Relaxed surfaces of Cu6Zn3Sn3Se4S8 (Cm)

Miller indices refer to the conventional cell with roughly a = 7.9 Å, b = 7.8 Å, c = 17.2 Å, beta = 103.2°. A slab's termination, or an adsorbate's site, needn't be the most stable one. Unless it was free, the lattice is the bulk crystal's, which may come from another functional.

A (001) slab (6 Cu, 8 S, 4 Se, 3 Sn and 3 Zn atoms), relaxed in r2SCAN with the first 14 atoms held:
24
Lattice="5.4951 0 0 -0.04 5.4949 0 0 0 30.8533" pbc="T T F"
S 2.778 0.039 11.41
S 5.437 2.716 11.41
Cu 1.443 1.466 12.612
Cu 3.999 4.041 12.612
Se 0.008 5.447 13.922
S 2.674 2.8 14.004
Sn 4.088 1.397 15.432
Zn 1.365 4.1 15.467
S -0.002 2.801 16.883
S 2.654 5.476 16.883
Cu 1.347 1.393 18.062
Cu 4.072 4.138 18.062
Se 5.412 0.082 19.507
Se 2.776 2.7 19.519
Cu 4.123 4.165 8.27
Se 2.602 2.545 8.381
S 0.105 0.188 8.528
Zn 4.133 1.354 9.971
Sn 1.326 4.139 9.956
Zn 4.097 1.388 21.15
Sn 1.323 4.141 21.054
S 2.633 0.146 22.545
S 0.063 2.635 22.546
Cu 4.074 4.136 22.71

A (010) slab (18 Cu, 24 S, 12 Se, 9 Sn and 9 Zn atoms), relaxed in r2SCAN:
72
Lattice="7.7995 0 0 -3.8873 16.5733 0 0 0 25.8975" pbc="T T F"
S -0.146 3.706 7.37
S 3.805 9.396 7.387
S -0.121 14.853 7.397
Cu -0.133 5.633 8.143
Cu 3.774 0.206 8.183
Cu 3.804 11.314 8.197
Zn 6.094 2.832 9.044
Se 3.634 6.46 9.03
Se 7.543 0.824 9.074
Sn 1.408 2.745 9.08
Se -0.036 7.589 9.133
Sn 5.309 8.369 9.09
Zn 2.275 8.539 9.055
Se -0.245 11.95 9.072
Sn 1.429 13.863 9.093
Zn -1.692 13.96 9.063
S 3.804 2.035 9.176
S 3.819 13.142 9.189
Cu 3.725 0.255 10.84
S 5.798 4.283 10.94
Cu -0.16 5.695 10.9
Cu 3.741 11.349 10.852
S 1.629 4.248 11.049
Cu 3.701 5.227 11.046
S 1.9 9.906 10.982
S -1.999 15.386 10.971
S -2.28 9.865 11.067
S 1.618 15.349 11.073
Cu -0.205 10.873 11.19
Cu 3.696 16.358 11.208
S -0.104 1.251 12.949
Se 3.674 1.455 12.949
Sn 5.818 2.848 12.949
Zn 1.649 2.855 12.949
Se 3.841 6.718 12.949
Se -0.215 7.001 12.949
Sn 1.924 8.419 12.949
Zn 5.604 8.464 12.949
S -0.093 12.32 12.949
Se 3.686 12.554 12.949
Sn -1.957 13.929 12.949
Zn 1.646 13.935 12.949
Cu -0.205 10.873 14.708
Cu 3.696 16.358 14.689
S 1.629 4.248 14.849
S -2.28 9.865 14.831
S 1.618 15.349 14.825
Cu 3.701 5.227 14.851
S 1.9 9.906 14.915
S -1.999 15.386 14.927
S 5.798 4.283 14.958
Cu -0.16 5.695 14.997
Cu 3.741 11.349 15.045
Cu 3.725 0.255 15.057
S 3.804 2.035 16.722
S 3.819 13.142 16.708
Se 7.543 0.824 16.824
Sn 1.408 2.745 16.818
Se -0.036 7.589 16.764
Sn 5.309 8.369 16.807
Zn 2.275 8.539 16.842
Se -0.245 11.95 16.825
Sn 1.429 13.863 16.804
Zn -1.692 13.96 16.834
Zn 6.094 2.832 16.853
Se 3.634 6.46 16.868
Cu 3.774 0.206 17.714
Cu 3.804 11.314 17.7
Cu -0.133 5.633 17.755
S -0.146 3.706 18.528
S 3.805 9.396 18.51
S -0.121 14.853 18.501

A (001) slab (6 Cu, 8 S, 4 Se, 3 Sn and 3 Zn atoms), relaxed in r2SCAN with the first 10 atoms held:
24
Lattice="5.4951 0 0 -0.04 5.4949 0 0 0 29.4088" pbc="T T F"
Cu 1.286 1.298 11.346
Cu 4.166 4.2 11.346
S 5.447 0.048 12.723
Se 2.78 2.696 12.672
Zn 4.148 1.338 14.202
Sn 1.316 4.148 14.167
S 2.778 0.039 15.617
S 5.437 2.716 15.617
Cu 1.443 1.466 16.818
Cu 3.999 4.041 16.818
Se 2.663 2.811 7.17
Se 0.014 5.441 7.191
Sn 4.1 1.385 8.629
Zn 1.346 4.119 8.722
S -0.001 2.765 10.172
S 2.69 5.475 10.172
S 2.691 2.784 18.167
Se -0.021 5.476 18.177
Zn 1.386 4.08 19.525
Sn 4.061 1.423 19.826
S 0.327 2.883 21.3
S 2.574 5.147 21.3
Cu 1.528 1.312 21.907
Cu 4.154 3.957 21.907

A (001) slab (6 Cu, 8 S, 4 Se, 3 Sn and 3 Zn atoms), relaxed in r2SCAN with the first 10 atoms held:
24
Lattice="5.4951 0 0 -0.04 5.4949 0 0 0 29.4088" pbc="T T F"
Cu 1.286 1.298 11.346
Cu 4.166 4.2 11.346
S 5.447 0.048 12.723
Se 2.78 2.696 12.672
Zn 4.148 1.338 14.202
Sn 1.316 4.148 14.167
S 2.778 0.039 15.617
S 5.437 2.716 15.617
Cu 1.443 1.466 16.818
Cu 3.999 4.041 16.818
Se 2.662 2.813 7.169
Se 0.012 5.443 7.19
Sn 4.098 1.387 8.63
Zn 1.345 4.12 8.722
S -0.001 2.766 10.17
S 2.689 5.475 10.17
S 2.698 2.777 18.156
Se -0.019 5.474 18.201
Zn 1.388 4.078 19.575
Sn 4.065 1.42 19.802
S 0.401 2.702 21.232
S 2.756 5.074 21.232
Cu 2.112 1.553 21.728
Cu 3.917 3.372 21.728

A (10-2) slab (24 Cu, 32 S, 16 Se, 12 Sn and 12 Zn atoms), relaxed in r2SCAN with the first 48 atoms held:
96
Lattice="7.7428 0 0 0 20.2794 0 0 0 24.8004" pbc="T T F"
S 1.896 9.204 10.327
S 5.847 9.204 10.327
S 1.885 2.35 10.373
S 5.858 2.35 10.373
Se 3.871 5.565 10.379
S 3.871 12.396 10.379
S 1.887 15.921 10.356
S 5.856 15.921 10.356
S 3.871 19.123 10.398
Se 0 5.681 10.523
Se 0 12.436 10.524
Se 0 19.139 10.561
Zn 0 8.064 11.129
Zn 0 1.224 11.234
Sn 3.871 1.16 11.202
Sn 3.871 7.99 11.158
Cu 2.044 11.309 11.226
Cu 5.699 11.309 11.226
Sn 3.871 14.716 11.164
Zn 0 14.797 11.217
Cu 1.934 4.437 11.286
Cu 5.809 4.437 11.286
Cu 2.057 18.024 11.254
Cu 5.686 18.024 11.254
S 1.976 11.452 13.514
S 5.767 11.452 13.514
S 1.985 18.168 13.543
S 5.758 18.168 13.543
S 0 1.091 13.585
S 1.987 4.598 13.56
S 5.756 4.598 13.56
Se 0 7.812 13.566
S 0 14.643 13.566
Se 3.871 1.107 13.749
Se 3.871 7.929 13.71
Se 3.871 14.683 13.711
Sn 0 10.237 14.345
Zn 3.871 10.312 14.316
Sn 0 3.407 14.389
Zn 3.871 3.471 14.421
Cu 1.827 13.556 14.413
Cu 5.916 13.556 14.413
Sn 0 16.964 14.351
Zn 3.871 17.044 14.404
Cu 1.814 20.271 14.441
Cu 5.929 20.271 14.441
Cu 1.937 6.684 14.473
Cu 5.806 6.684 14.473
Se 0 3.303 7.091
S 1.979 0.096 7.235
S 5.764 0.096 7.235
Se 3.871 3.405 7.181
S 1.964 6.945 7.191
S 5.779 6.945 7.191
S 0 10.148 7.218
Se 3.871 10.177 7.215
S 1.978 13.669 7.212
S 5.765 13.669 7.212
S 0 16.872 7.235
Se 3.871 16.886 7.241
Zn 3.871 5.734 7.814
Sn 0 5.721 7.909
Sn 0 12.47 7.928
Zn 3.871 12.475 7.929
Cu 1.971 2.271 8.004
Cu 5.772 2.271 8.004
Cu 1.882 9.13 7.962
Cu 5.861 9.13 7.962
Cu 1.874 15.846 7.985
Cu 5.869 15.846 7.985
Sn 0 19.185 7.965
Zn 3.871 19.181 7.956
S 1.984 13.628 16.726
S 5.759 13.628 16.726
S 3.871 17.011 16.737
S 1.997 0.066 16.754
S 5.746 0.066 16.754
S 3.871 3.471 16.757
S 1.994 6.782 16.773
S 5.749 6.782 16.773
Se 3.871 10.26 16.782
Cu 2.056 15.801 16.932
Cu 5.687 15.801 16.932
Cu 2.07 2.24 16.962
Cu 5.673 2.24 16.962
Se 0 3.381 17.011
Zn 0 5.799 16.979
Cu 1.977 8.948 16.976
Cu 5.766 8.948 16.976
Se 0 10.211 16.973
Zn 0 12.638 16.962
Se 0 16.959 16.971
Zn 0 19.38 16.953
Sn 3.871 5.621 18.143
Sn 3.871 12.559 18.144
Sn 3.871 19.169 18.11

A (023) slab (24 Cu, 32 S, 16 Se, 12 Sn and 12 Zn atoms), relaxed in r2SCAN with the first 48 atoms held:
96
Lattice="7.7995 0 0 0.0125 20.2377 0 0 0 24.7501" pbc="T T F"
Se 4.004 5.637 10.345
Se 7.726 12.389 10.349
Se 7.732 19.079 10.31
S 1.962 2.407 10.383
Se 7.719 5.647 10.352
S 3.968 12.431 10.379
S 1.955 15.939 10.414
S 3.975 19.146 10.357
S 5.862 2.348 10.466
S 1.949 9.231 10.451
S 5.849 9.185 10.517
S 5.855 15.883 10.494
Cu 3.909 16.965 11.044
Cu 0.013 3.344 11.1
Cu 3.913 3.342 11.103
Cu 3.902 10.254 11.085
Sn 1.97 0.078 11.177
Zn 5.807 0.106 11.197
Sn 1.97 6.892 11.225
Sn 1.988 13.613 11.207
Zn 5.799 13.642 11.227
Cu 7.809 16.825 11.243
Zn 5.85 6.955 11.269
Cu 7.802 10.13 11.263
Se 0.104 3.415 13.516
Se 3.82 3.425 13.523
S 0.068 10.209 13.549
Se 3.826 10.167 13.52
S 0.075 16.924 13.528
Se 3.832 16.857 13.481
S 1.962 0.126 13.637
S 5.862 0.185 13.554
S 5.849 7.009 13.622
S 5.855 13.718 13.585
S 1.949 6.963 13.687
S 1.955 13.661 13.665
Cu 0.009 14.743 14.215
Cu 0.013 1.12 14.273
Cu 3.913 1.122 14.27
Cu 7.802 8.033 14.256
Sn 5.883 18.094 14.348
Zn 1.951 4.734 14.44
Sn 5.869 4.67 14.395
Cu 3.902 7.908 14.433
Zn 1.899 11.42 14.398
Sn 5.888 11.391 14.378
Cu 3.909 14.604 14.414
Zn 1.919 18.122 14.367
Se 3.822 1.119 7.069
Se 0.09 7.939 7.093
Se 3.834 7.946 7.113
Se 3.826 14.655 7.103
S 0.044 1.181 7.221
S 0.051 14.703 7.242
S 5.862 4.676 7.284
S 5.842 11.494 7.341
S 5.846 18.195 7.31
S 1.956 4.625 7.379
S 1.942 11.448 7.433
S 1.943 18.148 7.402
Cu 0.034 19.188 7.843
Zn 1.907 2.406 7.931
Cu 0.043 5.62 7.879
Cu 3.872 5.617 7.875
Cu 0.029 12.478 7.881
Sn 5.857 2.346 7.955
Zn 1.954 9.241 8.022
Sn 5.87 9.164 8.007
Cu 3.864 12.376 8.028
Zn 1.904 15.933 7.97
Sn 5.872 15.87 7.988
Cu 3.865 19.077 8.001
Se 0.057 8.005 16.748
S 1.985 11.406 16.735
Se 0.073 14.685 16.71
S 3.863 14.729 16.729
S 1.958 18.105 16.705
Se 0.061 1.222 16.752
Se 3.829 1.21 16.754
S 1.977 4.703 16.772
S 3.85 8.003 16.751
S 5.829 4.691 16.902
Cu 3.89 5.804 16.943
S 5.819 11.401 16.878
Cu 3.886 12.532 16.903
Zn 5.82 15.783 16.927
S 5.861 18.099 16.852
Cu 0.022 19.126 16.948
Cu 3.899 19.118 16.936
Zn 5.84 2.378 16.981
Cu 0.012 5.671 16.975
Zn 5.79 9.084 16.954
Cu 0.012 12.351 16.954
Sn 2.026 9.243 18.114
Sn 2.02 15.944 18.086
Sn 1.952 2.535 18.153

A (010) slab (36 Cu, 48 S, 24 Se, 18 Sn and 18 Zn atoms), relaxed in r2SCAN:
144
Lattice="7.7995 0 0 0.0249 33.1465 0 0 0 26.1371" pbc="T T F"
S 5.912 26.539 7.128
S 1.938 26.503 7.163
S 1.998 32.133 7.204
S 5.843 32.116 7.212
S 5.878 20.724 7.253
S 1.968 20.762 7.279
Cu 3.941 27.296 7.592
Cu 0.034 21.61 7.685
Cu 3.912 21.591 7.679
Cu 7.807 27.437 7.724
Cu 0.034 32.894 7.661
Cu 3.902 33.001 7.785
Sn 2.033 3.448 8.792
Zn 5.872 25.16 8.904
Sn 5.869 8.723 9.001
Sn 2.03 14.053 9.034
Zn 1.924 19.314 9.05
Zn 1.916 30.727 8.974
Se 3.928 6.914 9.131
Se 7.795 6.902 9.103
Se 3.837 17.732 9.118
Se 4.038 23.475 9.089
Se 7.707 23.477 9.116
Sn 1.975 25.012 9.057
Se 3.815 29.101 9.121
S 0.099 29.179 9.109
Sn 5.893 30.615 9.1
Se 0.075 1.55 9.174
S 3.858 1.584 9.182
Se 0.022 12.304 9.168
S 0.072 17.867 9.191
Sn 5.88 19.24 9.181
S 3.9 12.375 9.288
Zn 5.81 2.545 9.693
Zn 1.953 8.033 9.788
Zn 5.826 13.417 9.79
S 5.863 26.483 10.922
Cu 0.028 27.717 10.897
Cu 3.902 0.142 10.969
Cu 0.04 16.528 11.028
S 1.982 20.831 10.987
Cu 3.938 22.022 11.044
S 1.975 32.032 10.99
Cu 3.889 5.545 11.113
Cu 0.032 5.563 11.1
Cu 3.916 11.072 11.142
Cu 7.808 21.994 11.059
S 1.96 26.46 11.073
Cu 3.91 27.7 11.127
S 5.872 32.019 11.129
Cu 0.008 0.141 11.171
S 1.952 4.325 11.203
S 5.863 4.331 11.159
S 1.941 9.861 11.249
S 5.857 15.305 11.187
Cu 3.865 16.552 11.226
S 5.863 20.784 11.15
S 5.862 9.883 11.302
Cu 7.774 11.148 11.279
S 1.949 15.309 11.273
Sn 5.877 25.013 12.874
Se 7.732 29.005 12.941
Sn 1.999 30.518 12.902
Zn 1.899 2.903 13.037
Sn 1.988 19.428 12.965
Se 0.111 23.463 12.98
Se 3.831 23.475 12.979
Zn 1.962 25.087 12.98
S 3.982 29.055 12.962
Zn 5.812 30.56 12.976
Se 3.816 1.34 13.067
S 0.061 1.401 13.077
Se 7.728 17.913 13.07
S 3.973 17.974 13.06
Zn 5.811 19.476 13.1
Sn 5.875 2.855 13.172
Se 3.998 6.89 13.157
Se 7.719 6.902 13.158
Zn 5.849 8.514 13.158
Se 3.82 12.431 13.196
S 0.07 12.482 13.175
Sn 5.886 13.945 13.235
Zn 1.9 13.986 13.161
Sn 1.965 8.44 13.263
S 1.975 26.457 14.835
S 5.864 20.898 14.934
S 5.853 26.434 14.888
Cu 3.887 27.721 14.858
S 1.97 31.879 14.95
S 5.861 31.882 14.864
Cu 7.777 33.125 14.911
S 1.95 4.211 14.987
Cu 7.797 11.127 15.01
S 1.96 15.446 15.008
Cu 3.92 16.714 14.966
S 1.976 20.904 14.978
Cu 3.944 22.137 15.037
Cu 7.802 22.118 15.024
Cu 0.029 27.646 14.995
S 5.869 4.257 15.15
Cu 0.026 5.449 15.093
Cu 3.896 5.421 15.078
S 5.847 9.887 15.064
S 5.862 15.459 15.147
Cu 3.953 33.101 15.109
S 1.951 9.91 15.215
Cu 3.915 11.143 15.24
Cu 0.015 16.716 15.168
Zn 5.865 24.606 16.349
Zn 1.939 29.991 16.347
Zn 1.923 19.118 16.444
S 7.812 28.948 16.849
S 3.96 1.294 16.946
Se 7.724 1.159 17.019
Sn 1.967 2.667 16.956
Se 0.126 6.902 17.048
Se 3.795 6.904 17.022
Se 7.702 12.528 17.016
S 3.986 12.606 17.028
Sn 1.981 14.042 17.037
Se 3.987 18.124 16.963
S 7.77 18.157 16.955
Se 0.041 23.487 17.007
Se 3.908 23.475 17.034
Se 3.934 28.877 16.969
Zn 5.811 2.741 17.087
Sn 5.862 8.438 17.08
Sn 1.981 25.296 17.136
Sn 5.942 30.626 17.104
Zn 1.96 8.586 17.233
Zn 5.803 14.153 17.163
Sn 5.945 20.021 17.345
Cu 3.895 10.864 18.413
Cu 7.789 16.427 18.352
Cu 3.921 5.037 18.452
Cu 7.799 5.018 18.458
Cu 0.028 10.723 18.545
Cu 3.921 16.32 18.476
S 1.966 4.151 18.884
S 5.855 4.188 18.858
S 1.931 15.542 18.925
S 5.885 15.56 18.933
S 5.825 9.93 18.974
S 1.999 9.966 19.009
